Relaxed crystal structures

Ge3Te4 (R-3m), relaxed in optB86b-vdW:
{"group": "R-3m", "cell": {"a": 4.033, "c": 40.847}, "sites": [["Ge", "3a", 0, 0, 0], ["Ge", "6c", 0, 0, 0.2418], ["Te", "6c", 0, 0, 0.1299], ["Te", "6c", 0, 0, 0.3761]]}

TaTe5 (Cmcm), relaxed in optB86b-vdW:
{"group": "Cmcm", "cell": {"a": 3.76, "b": 13.909, "c": 14.076}, "sites": [["Ta", "4c", 0, 0.196, 0.25], ["Te", "4c", 0, 0.8518, 0.25], ["Te", "8f", 0, 0.3022, 0.067], ["Te", "8f", 0, 0.4171, 0.646]]}

NbTe3 (P21/m), relaxed in optB86b-vdW:
{"group": "P2_1/m", "cell": {"a": 5.943, "b": 3.675, "c": 10.011, "beta": 97.81}, "sites": [["Nb", "2e", 0.2914, 0.25, 0.6705], ["Te", "2e", 0.761, 0.25, 0.5501], ["Te", "2e", 0.4274, 0.25, 0.1644], ["Te", "2e", 0.9147, 0.25, 0.1639]]}
